Relaxed surfaces of YNi3Si2 (P6/mmm)

Miller indices refer to the conventional cell with roughly a = 5.1 Å, c = 3.6 Å. A slab's termination, or an adsorbate's site, needn't be the most stable one. Unless it was free, the lattice is the bulk crystal's, which may come from another functional.

A (20-21) slab (36 Ni, 24 Si and 12 Y atoms), relaxed in r2SCAN:
72
Lattice="8.8418 0 0 -2.9897 9.8387 0 0 0 26.658" pbc="T T F"
Y 5.768 9.832 7.9
Si 1.893 8.557 8.159
Si 3.021 3.625 8.419
Ni 0.912 2.776 8.669
Si 6.237 6.949 8.743
Ni -0.435 8.006 8.712
Si 7.466 2.549 8.769
Ni 5.205 2.906 8.765
Ni 4.449 5.406 8.763
Ni 3.966 7.847 8.827
Ni 6.149 0.559 8.852
Y 3.224 0.882 9.229
Y 1.4 5.868 9.448
Si 6.286 4.575 9.829
Ni -0.13 1.311 10.436
Ni -2.338 8.671 10.402
Ni 2.105 8.686 10.502
Si 4.317 9.357 10.477
Ni -0.482 3.838 10.622
Ni -1.311 6.342 10.626
Si 1.68 3.002 10.703
Ni 3.906 3.856 10.655
Si -0.106 8.265 10.893
Y 4.492 6.575 11.306
Y 5.881 1.895 11.432
Si 1.576 0.463 11.796
Ni 6.465 4.633 12.231
Ni 2.058 4.639 12.317
Si -0.125 5.351 12.287
Ni 1.303 7.124 12.349
Ni 2.947 2.232 12.404
Ni 0.775 9.651 12.476
Ni 5.276 9.665 12.538
Si 2.958 8.847 12.603
Si 4.302 4.038 12.892
Y -0.001 2.57 13.272
Y -1.621 7.684 13.386
Si 2.918 6.216 13.766
Ni 1.944 0.589 14.12
Si 4.262 1.407 14.055
Ni 6.445 0.603 14.182
Ni 5.917 3.13 14.309
Ni 5.162 5.615 14.341
Ni 4.272 8.022 14.254
Si 7.345 4.903 14.371
Ni 0.755 5.621 14.427
Si 5.644 9.791 14.862
Y 1.339 8.359 15.226
Y 2.728 3.679 15.352
Si 7.325 1.989 15.765
Ni -0.311 3.912 16.032
Ni -1.14 6.416 16.036
Ni 3.313 6.399 16.003
Si 5.54 7.252 15.955
Si 2.903 0.898 16.181
Ni 5.115 1.569 16.156
Ni -1.492 8.943 16.222
Ni 0.716 1.584 16.256
Si 0.934 5.68 16.829
Y 5.82 4.387 17.21
Y 3.996 9.372 17.429
Ni 3.254 2.408 17.831
Ni 1.071 9.696 17.806
Ni 7.655 2.248 17.946
Si 0.983 3.306 17.915
Ni 2.771 4.848 17.895
Ni 2.015 7.348 17.893
Si -0.246 7.705 17.889
Ni 6.307 7.479 17.989
Si 4.199 6.629 18.239
Si 5.327 1.698 18.499
Y 1.452 0.423 18.758

A (20-21) slab (18 Ni, 12 Si and 6 Y atoms), relaxed in r2SCAN with the first 14 atoms held:
36
Lattice="5.1414 0 0 2.5707 8.4599 0 0 0 26.027" pbc="T T F"
Y 2.571 0.715 10.805
Si 5.141 4.554 11.436
Ni 5.141 2.244 11.751
Ni 3.856 6.474 11.751
Ni 6.427 6.474 11.751
Si 2.571 8.393 12.067
Y 2.571 3.773 12.698
Si 5.141 7.612 13.329
Ni 1.285 1.072 13.644
Ni 3.856 1.072 13.644
Ni 5.141 5.302 13.644
Si 5.141 2.992 13.96
Y 2.571 6.831 14.591
Si 2.571 2.211 15.222
Si 2.571 6.92 7.677
Ni 2.571 4.668 8.115
Ni 1.354 0.279 8.168
Ni 3.787 0.279 8.168
Si 2.571 2.297 8.261
Y 5.141 6.011 8.72
Si 5.141 1.632 9.385
Ni 1.303 3.431 9.917
Ni 3.839 3.431 9.917
Ni 2.571 7.708 9.939
Si 2.571 5.402 10.184
Ni 1.283 4.133 15.531
Ni 3.858 4.133 15.531
Ni 5.141 8.38 15.465
Si 5.141 6.051 15.824
Y 5.141 1.298 16.532
Si 2.571 5.284 17.252
Ni 3.85 7.195 17.276
Ni 6.433 7.195 17.276
Ni 2.571 2.932 17.373
Si 2.571 0.638 17.755
Y 5.141 4.434 18.207

A (11-21) slab (30 Ni, 20 Si and 10 Y atoms), relaxed in r2SCAN:
60
Lattice="6.2746 0 0 0.0897 12.5488 0 0 0 25.7571" pbc="T T F"
Ni 0.181 12.454 8.123
Y 4.367 2.081 8.542
Si 0.063 4.209 8.582
Si 2.161 6.201 8.571
Y 4.106 8.353 8.599
Si 6.298 10.275 8.607
Si 2.231 0.111 8.667
Ni 1.03 2.104 8.794
Ni 4.296 11.503 8.809
Ni 4.295 5.217 8.859
Ni 1.161 8.258 8.868
Ni 2.035 4.254 9.74
Ni 2.078 10.557 9.709
Si 2.185 2.151 10.705
Y 6.282 6.293 10.692
Y 6.259 0.015 10.758
Ni 6.273 3.172 10.822
Si 4.134 4.144 10.78
Ni 3.117 6.311 10.793
Si 2.134 8.443 10.842
Ni 6.304 9.451 10.812
Si 4.179 10.421 10.763
Ni 3.129 0.009 10.858
Ni 4.199 8.388 11.813
Ni 4.186 2.118 11.851
Ni 2.024 1.157 12.837
Si 6.286 8.415 12.84
Si 4.112 0.072 12.917
Si 6.23 2.171 12.905
Y 2.062 4.243 12.879
Ni 5.199 4.243 12.879
Si 4.168 6.316 12.852
Ni 2.099 7.329 12.92
Y 2.106 10.518 12.879
Ni 5.244 10.518 12.879
Ni 6.199 0.098 13.944
Ni 6.212 6.368 13.907
Si 1.989 0.043 14.915
Ni 4.125 5.314 14.935
Ni 0.994 8.478 14.899
Ni 4.183 11.584 14.945
Ni 1.006 2.175 14.964
Si 6.263 4.343 14.978
Y 4.139 8.471 14.999
Si 6.309 10.614 14.994
Y 4.116 2.193 15.065
Si 1.938 6.336 15.052
Ni 2.089 4.232 16.017
Ni 2.135 10.478 16.048
Ni 2.963 0.228 16.889
Ni 6.103 3.269 16.898
Ni 6.191 9.532 16.948
Ni 3.094 6.382 16.963
Si 1.892 8.375 17.09
Y 0.017 0.133 17.158
Si 1.962 2.286 17.186
Si 4.06 4.277 17.175
Y 6.031 6.405 17.215
Si 4.189 10.76 17.15
Ni 4.032 8.581 17.634

A (10-11) slab (12 Ni, 8 Si and 4 Y atoms), relaxed in r2SCAN with the first 10 atoms held:
24
Lattice="5.1414 0 0 2.5707 5.7238 0 0 0 26.0252" pbc="T T F"
Si 2.571 5.675 10.914
Ni 1.285 1.658 11.847
Ni 3.856 1.658 11.847
Y 5.141 4.52 11.847
Si 2.571 3.365 12.779
Ni 2.571 5.65 13.246
Si 5.141 2.211 13.712
Y 2.571 1.056 14.645
Ni 3.856 3.918 14.645
Ni 6.427 3.918 14.645
Ni 2.571 1.336 7.903
Si 2.571 3.573 8.112
Y 5.141 2.276 8.877
Ni 3.887 5.124 9.118
Ni 6.396 5.124 9.118
Si 2.571 1.126 10.042
Ni 2.571 3.399 10.513
Si 2.571 5.569 15.582
Ni 5.141 2.197 15.971
Si 5.141 4.365 16.619
Ni 1.329 0.414 17.266
Ni 3.812 0.414 17.266
Y 2.571 3.21 17.591
Si 5.141 1.904 18.294

A (21-31) slab (42 Ni, 28 Si and 14 Y atoms, net moment 1.6 μB), relaxed in r2SCAN:
84
Lattice="8.8418 0 0 -2.8624 12.2183 0 0 0 25.9702" pbc="T T F"
Ni 5.768 10.11 7.893
Si 4.393 11.861 8.01
Si 5.873 5.697 8.186
Y 2.893 9.281 8.416
Y 4.219 3.167 8.467
Ni 3.768 6.384 8.535
Ni 0.623 0.193 8.615
Ni 5.177 0.287 8.556
Ni -0.766 6.266 8.629
Si 2.899 0.518 8.687
Si 1.508 6.612 8.721
Si -1.145 10.406 9.069
Si 0.312 4.324 9.168
Ni 1.536 2.398 9.276
Ni 0.17 8.496 9.272
Y 6.011 8.095 9.849
Y 7.434 1.89 9.854
Ni 6.869 4.644 9.978
Ni 0.889 10.937 10.006
Ni 2.403 4.798 10.058
Ni 5.276 10.925 10.07
Si 4.6 5.503 10.388
Si 3.066 11.559 10.415
Ni 4.341 1.105 10.727
Ni 2.893 7.238 10.674
Si 1.443 9.002 11.044
Si 2.808 2.817 11.061
Y 1.46 0.265 11.331
Ni 0.577 3.509 11.4
Ni 5.054 3.456 11.367
Y 0.017 6.431 11.35
Ni -0.809 9.595 11.384
Ni 3.675 9.55 11.471
Si 7.248 3.957 12.105
Si 5.86 10.091 12.099
Ni 5.844 5.786 12.222
Ni 4.387 11.921 12.218
Si 5.85 1.522 12.514
Si 4.428 7.587 12.493
Ni 3.642 2.004 12.985
Ni 8.063 2.004 12.985
Y 2.929 5.052 12.961
Ni 2.21 8.113 12.985
Ni 6.631 8.113 12.985
Y 1.492 11.174 13.01
Si 1.433 2.485 13.456
Si -0.007 8.639 13.477
Ni -1.423 10.44 13.748
Ni 0.034 4.305 13.752
Si 0.036 0.051 13.865
Si 7.403 6.136 13.871
Ni 0.746 6.676 14.499
Ni 6.706 0.499 14.57
Ni 2.23 0.552 14.603
Y 5.823 3.743 14.639
Ni 5.23 6.631 14.586
Y 4.404 9.795 14.62
Si 4.475 1.191 14.909
Si 2.978 7.224 14.927
Ni 2.942 2.903 15.244
Ni 1.528 8.988 15.296
Si 1.355 4.667 15.555
Si -0.179 10.723 15.583
Ni -0.855 5.301 15.9
Ni 2.018 11.428 15.912
Ni 3.532 5.289 15.964
Ni -2.448 11.582 15.992
Y -0.151 2.118 16.116
Y -1.59 8.132 16.122
Ni 5.747 1.61 16.694
Ni 4.251 7.731 16.698
Si 4.109 11.902 16.802
Si 5.566 5.821 16.901
Si 2.913 9.614 17.249
Si 4.385 3.489 17.283
Ni 5.187 9.961 17.341
Ni 2.106 3.721 17.414
Ni 6.661 3.815 17.356
Ni 0.653 9.842 17.436
Y 3.065 0.841 17.503
Y 1.528 6.945 17.554
Si -1.452 10.53 17.784
Si 0.028 4.365 17.96
Ni -1.347 6.116 18.077
